Relaxed surfaces of SiCu5 (C2/m)

Miller indices refer to the conventional cell with roughly a = 4.4 Å, b = 7.6 Å, c = 8.3 Å, beta = 90.3°. A slab's termination, or an adsorbate's site, needn't be the most stable one. Unless it was free, the lattice is the bulk crystal's, which may come from another functional.

A (001) slab with H added as an adsorbate (Cu60HSi12), relaxed in r2SCAN with the first 36 atoms held:
73
Lattice="-6.5862 3.8041 0 -0.0028 -7.6083 0 0 0 28.6988" pbc="T T F"
Cu -1.847 -5.738 5.816
Cu -4.048 -4.467 5.816
Cu -4.041 -1.934 5.816
Cu -6.242 -0.663 5.816
Cu -1.85 -0.663 5.816
Cu -6.236 1.87 5.816
Si -6.236 -3.192 5.889
Si -1.844 -3.192 5.889
Si -4.038 0.612 5.889
Cu -0.383 -5.749 7.934
Cu -2.579 -4.464 7.911
Cu -4.789 -3.204 7.934
Cu -0.397 -3.204 7.934
Cu -2.577 -1.945 7.934
Cu -4.773 -0.66 7.911
Cu -0.381 -0.66 7.911
Cu -2.592 0.6 7.934
Cu -4.771 1.859 7.934
Cu -1.858 -5.736 9.981
Cu -4.04 -4.476 9.981
Cu -6.248 -3.213 9.982
Cu -1.856 -3.213 9.982
Cu -4.053 -1.932 9.981
Cu -6.235 -0.672 9.981
Cu -1.843 -0.672 9.981
Cu -4.05 0.591 9.982
Cu -6.247 1.872 9.981
Si -2.584 -4.474 11.985
Si -4.779 -0.67 11.985
Si -0.387 -0.67 11.985
Cu -0.381 -5.763 12.077
Cu -4.801 -3.209 12.077
Cu -0.41 -3.209 12.077
Cu -2.575 -1.959 12.077
Cu -2.604 0.595 12.077
Cu -4.77 1.846 12.077
Cu -1.816 -5.652 14.123
Cu -3.984 -4.401 14.126
Cu -4.015 -1.848 14.125
Cu -6.177 -0.596 14.128
Cu -1.785 -0.598 14.122
Cu -6.204 1.958 14.125
Si -6.199 -3.14 14.22
Si -1.806 -3.138 14.219
Si -4.007 0.666 14.221
Cu -0.334 -5.687 16.226
Cu -2.537 -4.401 16.214
Cu -4.743 -3.137 16.238
Cu -0.346 -3.132 16.228
Cu -2.537 -1.884 16.216
Cu -4.727 -0.596 16.229
Cu -0.337 -0.596 16.222
Cu -2.55 0.672 16.215
Cu -4.728 1.927 16.238
Cu -1.818 -0.607 18.238
Cu -1.807 -5.674 18.254
Cu -3.983 -4.413 18.288
Cu -6.196 -3.166 18.322
Cu -1.805 -3.152 18.277
Cu -4.005 -1.873 18.295
Cu -6.179 -0.609 18.262
Cu -4.006 0.658 18.318
Cu -6.196 1.95 18.301
Si -2.485 -4.43 20.308
Si -4.719 -0.625 20.337
Si -0.384 -0.624 20.316
Cu -0.329 -5.673 20.375
Cu -0.325 -3.166 20.373
Cu -4.684 -3.145 20.445
Cu -2.515 -1.881 20.402
Cu -2.51 0.65 20.402
Cu -4.687 1.913 20.449
H -5.514 3.185 21.315

A (001) slab with H added as an adsorbate (Cu60HSi12), relaxed in r2SCAN with the first 36 atoms held:
73
Lattice="-6.5862 3.8041 0 -0.0028 -7.6083 0 0 0 28.6988" pbc="T T F"
Cu -1.847 -5.738 5.816
Cu -4.048 -4.467 5.816
Cu -4.041 -1.934 5.816
Cu -6.242 -0.663 5.816
Cu -1.85 -0.663 5.816
Cu -6.236 1.87 5.816
Si -6.236 -3.192 5.889
Si -1.844 -3.192 5.889
Si -4.038 0.612 5.889
Cu -0.383 -5.749 7.934
Cu -2.579 -4.464 7.911
Cu -4.789 -3.204 7.934
Cu -0.397 -3.204 7.934
Cu -2.577 -1.945 7.934
Cu -4.773 -0.66 7.911
Cu -0.381 -0.66 7.911
Cu -2.592 0.6 7.934
Cu -4.771 1.859 7.934
Cu -1.858 -5.736 9.981
Cu -4.04 -4.476 9.981
Cu -6.248 -3.213 9.982
Cu -1.856 -3.213 9.982
Cu -4.053 -1.932 9.981
Cu -6.235 -0.672 9.981
Cu -1.843 -0.672 9.981
Cu -4.05 0.591 9.982
Cu -6.247 1.872 9.981
Si -2.584 -4.474 11.985
Si -4.779 -0.67 11.985
Si -0.387 -0.67 11.985
Cu -0.381 -5.763 12.077
Cu -4.801 -3.209 12.077
Cu -0.41 -3.209 12.077
Cu -2.575 -1.959 12.077
Cu -2.604 0.595 12.077
Cu -4.77 1.846 12.077
Cu -1.82 -5.656 14.123
Cu -3.99 -4.402 14.123
Cu -4.015 -1.848 14.131
Cu -6.181 -0.597 14.131
Cu -1.794 -0.598 14.122
Cu -6.207 1.951 14.122
Si -6.203 -3.136 14.221
Si -1.812 -3.136 14.228
Si -4.011 0.66 14.231
Cu -0.344 -5.68 16.236
Cu -2.541 -4.4 16.199
Cu -4.748 -3.136 16.236
Cu -0.353 -3.142 16.236
Cu -2.545 -1.876 16.236
Cu -0.345 -0.597 16.198
Cu -2.556 0.665 16.233
Cu -4.733 1.922 16.233
Cu -4.738 -0.599 16.251
Cu -1.825 -5.666 18.255
Cu -3.996 -4.412 18.255
Cu -6.216 -3.158 18.28
Cu -1.822 -3.155 18.274
Cu -4.019 -1.86 18.317
Cu -6.189 -0.607 18.317
Cu -1.797 -0.607 18.26
Cu -4.019 0.646 18.327
Cu -6.214 1.944 18.26
Si -2.554 -4.422 20.318
Si -0.357 -0.618 20.331
Cu -0.371 -5.692 20.364
Cu -4.745 -3.165 20.364
Cu -0.365 -3.136 20.369
Cu -2.534 -1.884 20.369
Cu -2.533 0.662 20.366
Cu -4.747 1.941 20.366
Si -4.744 -0.61 20.559
H -4.761 -0.64 22.072
